Relaxed structures from a DFT study of As on Ga's site at the As core of the 30° Shockley partial in GaAs (F-43m)

They can include metastable forms and reference structures, such as a clean host or a free molecule. Learned potentials proposed many of the starting structures, and made any amorphous part.

The defect in the dipole's cell (As289Ga287, charge +2), relaxed in r2SCAN:
576
Lattice="21.4436 -19.6645 0.9696 20.3312 19.6645 -0.8532 0 0 16.0337" pbc="T T T"
As 12.495 9.406 -0.362
Ga 28.724 10.241 -0.28
As 17.198 6.139 -0.188
As 24.153 6.128 -0.151
Ga 19.518 6.947 -0.153
Ga 26.459 6.944 -0.201
As 19.492 9.403 -0.164
As 26.429 9.397 -0.205
Ga 14.828 10.213 -0.235
Ga 21.809 10.216 -0.156
As 14.854 12.675 -0.204
Ga 24.222 3.674 -0.096
As 21.814 12.675 -0.116
Ga 17.183 13.486 -0.132
Ga 24.127 13.494 -0.14
As 24.159 15.957 -0.053
Ga 22.032 0.4 0.041
As 17.249 15.944 -0.039
Ga 19.578 16.777 -0.012
Ga 12.993 -2.907 0.239
Ga 26.865 -2.861 0.238
As 29.296 -6.944 0.403
As 10.764 -3.888 0.417
As 31.641 -3.592 0.398
Ga 10.737 -6.293 0.452
Ga 31.622 -6.075 0.497
As 8.395 -6.987 0.607
Ga 6.141 -2.897 0.771
Ga 33.993 -2.815 0.865
As 6.262 -0.392 0.978
As 41.212 -0.422 1.118
Ga 3.971 0.449 1.058
Ga 38.923 0.414 1.175
As 4.207 2.895 1.224
As 34.158 -0.373 1.296
Ga 6.565 3.657 1.256
As 9.584 -0.565 1.435
As 6.643 6.118 1.383
Ga 34.486 3.748 1.51
As 34.527 6.189 1.543
Ga 8.987 6.914 1.552
Ga 11.326 10.244 1.617
As 11.433 2.781 1.674
As 32.189 2.991 1.683
As 13.688 6.126 1.714
Ga 29.909 7.003 1.677
As 29.893 9.443 1.697
Ga 13.739 3.669 1.788
As 27.623 6.138 1.795
Ga 16.014 6.943 1.802
As 15.998 9.401 1.783
As 22.966 9.4 1.844
Ga 18.323 10.212 1.837
Ga 25.277 10.218 1.808
As 25.275 12.675 1.846
As 18.436 2.861 1.903
As 25.385 2.857 1.912
Ga 20.748 3.674 1.917
Ga 27.682 3.682 1.855
As 20.682 6.129 1.86
Ga 22.995 6.944 1.853
As 18.337 12.671 1.876
Ga 20.656 13.488 1.897
As 23.223 -0.419 2.044
As 30.043 -0.414 1.957
Ga 11.759 0.342 1.977
Ga 25.524 0.402 2.01
As 20.703 15.947 1.988
Ga 23.017 16.779 1.976
As 16.279 -0.411 2.088
Ga 18.578 0.41 2.057
As 18.723 -16.788 2.217
Ga 21.033 -15.952 2.183
As 21.047 -3.683 2.181
Ga 16.408 -2.865 2.196
Ga 23.361 -2.872 2.188
As 21.105 -13.499 2.259
Ga 16.498 -12.667 2.316
Ga 23.424 -12.678 2.267
As 16.505 -10.218 2.333
As 23.451 -10.224 2.292
Ga 18.814 -9.403 2.29
Ga 25.779 -9.419 2.337
As 25.771 -6.962 2.306
As 18.793 -6.95 2.266
Ga 14.158 -6.148 2.335
Ga 21.106 -6.137 2.253
As 14.113 -3.694 2.273
As 28.054 -3.685 2.285
Ga 9.585 -2.892 2.314
Ga 30.373 -2.827 2.324
Ga 28.096 -6.142 2.379
Ga 32.165 0.652 2.39
As 30.449 -10.272 2.485
Ga 11.878 -9.431 2.463
As 11.863 -6.988 2.481
As 32.791 -6.942 2.537
Ga 7.247 -6.161 2.632
As 7.295 -3.706 2.718
Ga 35.13 -6.157 2.758
As 35.186 -3.696 2.85
Ga 37.538 -2.894 2.94
As 2.806 -0.419 3.016
As 7.612 0.263 3.046
Ga 0.525 0.426 3.051
As 37.782 -0.439 3.161
Ga 35.497 0.363 3.264
As 7.736 2.797 3.289
As 35.612 2.852 3.468
Ga 10.171 3.535 3.608
As 10.145 6.034 3.59
Ga 33.379 6.992 3.564
As 12.485 9.389 3.648
Ga 31.085 3.849 3.695
As 31.051 6.263 3.685
Ga 12.482 6.909 3.694
Ga 28.739 10.234 3.722
As 14.926 2.853 3.833
As 28.843 2.859 3.847
As 17.188 6.125 3.821
Ga 26.466 6.954 3.803
As 19.487 9.395 3.843
As 26.434 9.407 3.801
Ga 14.818 10.209 3.774
As 14.839 12.676 3.807
As 21.92 2.856 3.931
Ga 17.252 3.67 3.888
Ga 24.223 3.673 3.91
As 24.161 6.129 3.855
Ga 19.51 6.938 3.856
Ga 21.804 10.211 3.851
As 21.811 12.67 3.89
Ga 17.17 13.483 3.882
Ga 24.124 13.491 3.866
Ga 22.065 0.403 4.037
Ga 28.916 0.377 3.982
As 17.225 15.943 3.982
As 24.162 15.951 3.951
Ga 19.55 16.776 4.004
As 12.714 -0.436 4.136
As 19.77 -0.415 4.051
As 26.631 -0.425 4.056
Ga 15.042 0.407 4.056
As 22.169 -16.778 4.186
Ga 17.57 -15.962 4.235
Ga 24.494 -15.936 4.201
As 17.58 -3.687 4.197
As 24.536 -3.693 4.216
Ga 19.882 -2.869 4.174
As 17.64 -13.504 4.305
As 24.578 -13.488 4.277
Ga 19.949 -12.68 4.269
Ga 26.917 -12.695 4.339
As 19.968 -10.224 4.292
Ga 15.352 -9.409 4.346
Ga 22.285 -9.409 4.292
As 15.331 -6.96 4.324
As 22.27 -6.954 4.267
Ga 17.635 -6.14 4.269
Ga 24.592 -6.148 4.294
Ga 12.938 -2.88 4.271
Ga 26.854 -2.87 4.253
As 13.052 -10.237 4.434
As 26.953 -10.233 4.354
As 29.299 -6.942 4.409
As 10.623 -3.623 4.435
As 31.657 -3.591 4.402
Ga 29.287 -9.416 4.46
Ga 10.669 -6.109 4.462
Ga 31.628 -6.075 4.502
As 8.389 -6.982 4.61
Ga 6.134 -2.866 4.757
Ga 34.033 -2.852 4.859
Ga 32.248 0.647 4.873
As 6.153 -0.395 5.015
Ga 3.891 0.451 5.055
As 41.138 -0.422 5.152
Ga 38.85 0.414 5.221
As 4.191 2.891 5.237
As 34.371 -0.438 5.292
Ga 6.555 3.657 5.31
As 6.636 6.122 5.375
Ga 34.506 3.751 5.487
As 34.537 6.19 5.548
As 32.225 2.972 5.647
Ga 8.982 6.912 5.557
Ga 11.323 10.244 5.624
As 11.38 2.778 5.713
As 13.672 6.108 5.73
Ga 29.905 7.009 5.715
As 29.892 9.447 5.716
Ga 13.723 3.645 5.804
Ga 27.674 3.685 5.833
As 27.619 6.142 5.802
Ga 16.004 6.931 5.809
As 15.992 9.391 5.789
Ga 18.318 10.203 5.843
Ga 25.269 10.202 5.817
As 18.439 2.858 5.908
As 25.379 2.856 5.92
Ga 20.751 3.671 5.924
As 20.681 6.125 5.866
Ga 22.993 6.937 5.858
As 22.96 9.391 5.851
As 18.334 12.662 5.881
As 25.256 12.653 5.856
Ga 20.652 13.482 5.901
As 16.299 -0.42 6.029
As 30.24 -0.357 5.953
Ga 18.592 0.407 6.025
Ga 25.489 0.401 6.046
As 20.697 15.941 5.989
Ga 23.008 16.777 5.974
As 23.199 -0.423 6.068
As 18.705 -16.787 6.232
Ga 21.018 -15.949 6.199
As 21.045 -3.686 6.193
Ga 16.413 -2.873 6.188
Ga 23.357 -2.875 6.199
Ga 11.61 0.372 6.225
As 21.098 -13.496 6.27
Ga 16.504 -12.665 6.321
Ga 23.418 -12.671 6.282
As 16.508 -10.217 6.343
As 23.451 -10.217 6.302
Ga 18.816 -9.404 6.3
Ga 25.781 -9.412 6.346
As 18.794 -6.951 6.277
As 25.78 -6.952 6.314
Ga 14.164 -6.161 6.329
Ga 21.105 -6.139 6.264
As 14.121 -3.71 6.253
As 28.078 -3.665 6.289
Ga 30.402 -2.791 6.323
Ga 11.877 -9.434 6.432
As 11.863 -6.991 6.411
Ga 28.108 -6.128 6.385
As 30.447 -10.274 6.489
As 32.785 -6.942 6.547
Ga 7.226 -6.2 6.635
Ga 9.521 -2.996 6.58
As 7.22 -3.758 6.724
Ga 35.123 -6.156 6.778
As 35.168 -3.694 6.886
Ga 37.514 -2.882 6.964
As 2.765 -0.422 7.019
Ga 7.303 0.441 7.029
Ga 0.502 0.429 7.054
As 9.488 -0.607 7.236
As 37.694 -0.42 7.221
As 7.745 2.853 7.322
Ga 35.397 0.439 7.352
As 35.592 2.898 7.489
Ga 10.146 3.601 7.632
As 10.15 6.078 7.605
Ga 33.373 6.992 7.567
Ga 31.086 3.73 7.683
As 31.071 6.181 7.684
Ga 12.486 6.929 7.705
As 12.49 9.402 7.655
Ga 28.723 10.23 7.732
As 14.948 2.85 7.84
As 28.815 2.883 7.845
As 17.193 6.132 7.828
Ga 26.459 6.939 7.814
As 26.427 9.392 7.81
Ga 14.824 10.209 7.782
As 14.849 12.672 7.813
Ga 29.002 0.438 7.917
As 21.917 2.852 7.941
Ga 17.261 3.679 7.891
Ga 24.222 3.671 7.919
As 24.152 6.125 7.865
Ga 19.514 6.94 7.862
As 19.486 9.395 7.852
Ga 21.802 10.207 7.859
As 21.802 12.664 7.899
Ga 17.178 13.482 7.887
Ga 24.112 13.478 7.874
As 26.703 -0.412 8.033
Ga 15.211 0.409 8.039
As 17.239 15.941 7.981
As 24.131 15.934 7.957
Ga 19.564 16.775 8.013
As 12.962 -0.465 8.106
As 19.733 -0.416 8.061
Ga 22.034 0.398 8.053
As 22.163 -16.777 8.195
Ga 24.489 -15.937 8.215
As 17.569 -3.687 8.205
As 24.546 -3.687 8.221
Ga 19.873 -2.868 8.182
Ga 17.568 -15.957 8.253
As 17.637 -13.5 8.317
As 24.576 -13.488 8.287
Ga 19.948 -12.678 8.283
Ga 26.917 -12.7 8.347
As 19.971 -10.223 8.302
Ga 22.288 -9.406 8.303
As 15.32 -6.963 8.332
As 22.276 -6.951 8.276
Ga 17.626 -6.141 8.277
Ga 24.598 -6.143 8.301
Ga 12.989 -2.924 8.272
Ga 26.866 -2.862 8.253
As 13.033 -10.225 8.434
As 26.952 -10.236 8.362
Ga 15.342 -9.414 8.354
As 29.295 -6.944 8.418
As 10.754 -3.894 8.447
As 31.641 -3.592 8.415
Ga 29.285 -9.419 8.467
Ga 10.731 -6.304 8.465
Ga 31.622 -6.075 8.513
As 8.392 -7 8.612
Ga 6.097 -2.903 8.755
Ga 33.993 -2.814 8.883
As 6.117 -0.433 8.952
Ga 3.882 0.451 9.038
As 41.173 -0.425 9.169
Ga 38.895 0.415 9.212
As 4.207 2.893 9.242
As 34.161 -0.372 9.318
Ga 6.573 3.692 9.313
As 6.634 6.146 9.4
Ga 34.485 3.747 9.527
As 34.527 6.188 9.558
Ga 8.982 6.929 9.575
Ga 11.327 10.25 9.634
As 11.429 2.808 9.69
As 32.188 2.991 9.701
As 13.689 6.129 9.733
Ga 29.908 6.999 9.693
As 29.892 9.438 9.713
As 9.575 -0.623 9.771
Ga 13.747 3.672 9.805
As 27.622 6.136 9.811
Ga 16.017 6.944 9.818
As 15.999 9.402 9.799
Ga 25.271 10.204 9.824
As 18.438 2.858 9.918
As 25.385 2.855 9.928
Ga 20.75 3.672 9.933
Ga 27.682 3.68 9.871
As 20.681 6.126 9.875
Ga 22.993 6.938 9.869
As 22.961 9.392 9.86
Ga 18.323 10.212 9.853
As 18.337 12.671 9.893
As 25.264 12.656 9.858
Ga 20.656 13.487 9.914
As 30.043 -0.414 9.974
Ga 11.77 0.39 10.04
Ga 25.525 0.401 10.024
As 20.705 15.945 10.005
Ga 23.02 16.778 9.99
As 16.298 -0.419 10.088
As 23.225 -0.42 10.057
Ga 18.59 0.408 10.063
As 18.713 -16.786 10.241
Ga 21.022 -15.949 10.21
As 21.05 -3.684 10.196
Ga 16.42 -2.873 10.208
Ga 23.363 -2.873 10.204
As 21.1 -13.496 10.282
Ga 16.498 -12.669 10.334
Ga 23.42 -12.674 10.295
As 16.506 -10.22 10.349
As 23.449 -10.221 10.313
Ga 18.815 -9.405 10.307
As 18.795 -6.952 10.281
As 25.771 -6.96 10.324
Ga 14.166 -6.167 10.347
Ga 21.107 -6.138 10.27
As 14.129 -3.714 10.285
As 28.053 -3.684 10.301
Ga 30.372 -2.827 10.341
Ga 25.777 -9.418 10.355
Ga 28.096 -6.141 10.396
Ga 9.559 -3.019 10.384
Ga 32.165 0.652 10.409
As 30.449 -10.261 10.501
Ga 11.883 -9.454 10.47
As 11.875 -7.017 10.479
As 32.791 -6.938 10.554
Ga 7.237 -6.199 10.637
As 7.253 -3.755 10.7
Ga 35.131 -6.155 10.776
Ga 7.494 0.408 10.817
As 35.186 -3.694 10.869
Ga 37.537 -2.893 10.964
As 2.814 -0.421 11.041
Ga 0.533 0.426 11.085
As 37.775 -0.439 11.2
Ga 35.492 0.365 11.294
As 7.801 2.826 11.295
As 35.609 2.854 11.49
Ga 10.182 3.59 11.624
As 10.166 6.073 11.607
Ga 33.379 6.988 11.581
Ga 31.083 3.849 11.713
As 31.05 6.263 11.703
Ga 12.496 6.932 11.712
As 12.495 9.406 11.664
Ga 28.737 10.228 11.74
As 14.938 2.855 11.848
As 17.193 6.13 11.837
Ga 26.465 6.951 11.821
As 26.432 9.403 11.818
Ga 14.826 10.219 11.792
As 14.847 12.684 11.825
As 21.921 2.856 11.948
As 28.842 2.859 11.864
Ga 17.26 3.674 11.902
Ga 24.223 3.672 11.927
As 24.16 6.128 11.872
Ga 19.513 6.941 11.872
As 19.49 9.398 11.86
Ga 21.807 10.212 11.868
As 21.817 12.671 11.905
Ga 17.178 13.488 11.9
Ga 24.131 13.489 11.88
Ga 28.914 0.377 11.999
As 17.237 15.947 12.001
As 24.181 15.949 11.959
Ga 19.565 16.778 12.025
As 12.795 -0.449 12.123
As 19.778 -0.415 12.062
As 26.628 -0.425 12.074
Ga 15.098 0.409 12.059
Ga 22.071 0.403 12.051
As 22.175 -16.778 12.205
Ga 24.506 -15.945 12.221
As 17.587 -3.69 12.213
As 24.535 -3.693 12.234
Ga 19.887 -2.868 12.189
Ga 17.567 -15.961 12.258
As 17.637 -13.503 12.326
As 24.582 -13.492 12.299
Ga 19.947 -12.679 12.292
As 19.967 -10.223 12.313
Ga 22.284 -9.407 12.312
As 15.334 -6.967 12.342
As 22.269 -6.952 12.286
Ga 17.637 -6.143 12.285
Ga 24.592 -6.148 12.313
Ga 12.961 -2.9 12.277
Ga 26.853 -2.871 12.271
Ga 26.917 -12.686 12.364
As 26.952 -10.225 12.375
Ga 15.352 -9.414 12.363
As 29.299 -6.938 12.427
As 10.668 -3.715 12.439
As 31.657 -3.588 12.42
As 13.052 -10.243 12.45
Ga 29.287 -9.411 12.48
Ga 10.691 -6.178 12.469
Ga 31.628 -6.072 12.52
As 8.388 -6.989 12.625
Ga 6.168 -2.896 12.754
Ga 34.032 -2.851 12.878
As 6.394 -0.434 12.889
Ga 32.243 0.649 12.893
Ga 4.083 0.424 12.994
As 41.167 -0.422 13.19
As 4.249 2.879 13.237
As 34.364 -0.437 13.315
Ga 38.871 0.415 13.25
Ga 6.607 3.669 13.297
As 6.652 6.131 13.394
Ga 34.504 3.754 13.507
As 34.534 6.193 13.569
Ga 8.992 6.925 13.576
Ga 11.329 10.252 13.642
As 11.409 2.798 13.711
As 32.223 2.974 13.665
As 13.686 6.122 13.744
Ga 29.903 7.011 13.734
As 29.89 9.449 13.737
Ga 13.739 3.661 13.819
As 27.618 6.142 13.82
Ga 16.015 6.942 13.826
As 16.001 9.401 13.805
Ga 25.271 10.204 13.835
As 18.444 2.861 13.926
As 25.378 2.856 13.938
Ga 20.753 3.674 13.941
Ga 27.673 3.686 13.851
As 20.684 6.128 13.883
Ga 22.995 6.939 13.875
As 22.962 9.394 13.869
Ga 18.327 10.212 13.861
As 18.347 12.671 13.898
As 25.261 12.656 13.874
Ga 20.667 13.492 13.918
As 16.328 -0.418 14.043
As 30.236 -0.357 13.971
Ga 18.613 0.411 14.04
As 20.729 15.951 14.006
Ga 23.049 16.787 13.986
As 23.196 -0.422 14.087
Ga 25.487 0.401 14.065
Ga 21.026 -15.952 14.216
As 21.044 -3.683 14.213
Ga 16.423 -2.871 14.203
Ga 23.357 -2.874 14.218
Ga 11.703 0.386 14.153
As 18.711 -16.786 14.251
As 21.101 -13.498 14.29
Ga 16.502 -12.663 14.341
Ga 23.422 -12.673 14.3
As 23.452 -10.219 14.32
Ga 18.814 -9.401 14.32
As 25.779 -6.952 14.334
As 18.791 -6.949 14.298
Ga 14.168 -6.165 14.345
Ga 21.104 -6.137 14.283
As 14.135 -3.714 14.268
As 28.076 -3.664 14.307
Ga 30.4 -2.791 14.34
As 16.506 -10.214 14.365
Ga 25.781 -9.412 14.368
As 11.872 -7.008 14.439
Ga 28.107 -6.127 14.404
As 30.453 -10.264 14.508
Ga 11.881 -9.446 14.455
Ga 9.557 -3.061 14.531
As 32.789 -6.936 14.564
Ga 7.232 -6.2 14.659
As 7.238 -3.756 14.744
Ga 35.127 -6.153 14.795
As 35.172 -3.692 14.903
Ga 37.52 -2.881 14.98
As 9.635 -0.667 14.988
As 2.926 -0.414 15.004
Ga 7.462 0.419 14.984
Ga 0.615 0.421 15.055
As 37.697 -0.42 15.237
As 7.789 2.844 15.318
Ga 35.399 0.44 15.37
As 35.594 2.899 15.507
Ga 10.179 3.595 15.649
As 10.164 6.075 15.616
Ga 33.372 6.997 15.59
Ga 31.085 3.732 15.701
As 31.07 6.183 15.702
Ga 12.493 6.933 15.719
Ga 29 0.439 15.935
As 14.954 2.857 15.857
As 28.814 2.884 15.863
Ga 17.264 3.686 15.909
Ga 15.241 0.417 16.048
As 21.917 2.855 15.96
As 13.005 -0.448 16.088
As 19.73 -0.412 16.088
As 26.701 -0.411 16.051
As 22.191 -16.781 16.203
Ga 24.516 -15.951 16.208
As 17.565 -3.681 16.228
As 24.545 -3.685 16.24
Ga 19.871 -2.865 16.202
Ga 17.57 -15.956 16.269
As 17.638 -13.499 16.335
As 24.589 -13.499 16.298
Ga 19.948 -12.678 16.298
As 19.971 -10.222 16.32
Ga 22.287 -9.405 16.319
As 22.275 -6.95 16.293
Ga 17.623 -6.136 16.298
Ga 24.597 -6.142 16.32
Ga 26.928 -12.707 16.363
As 26.956 -10.241 16.382
Ga 15.34 -9.408 16.375
As 15.316 -6.956 16.357
As 13.031 -10.219 16.464
Ga 29.287 -9.419 16.486
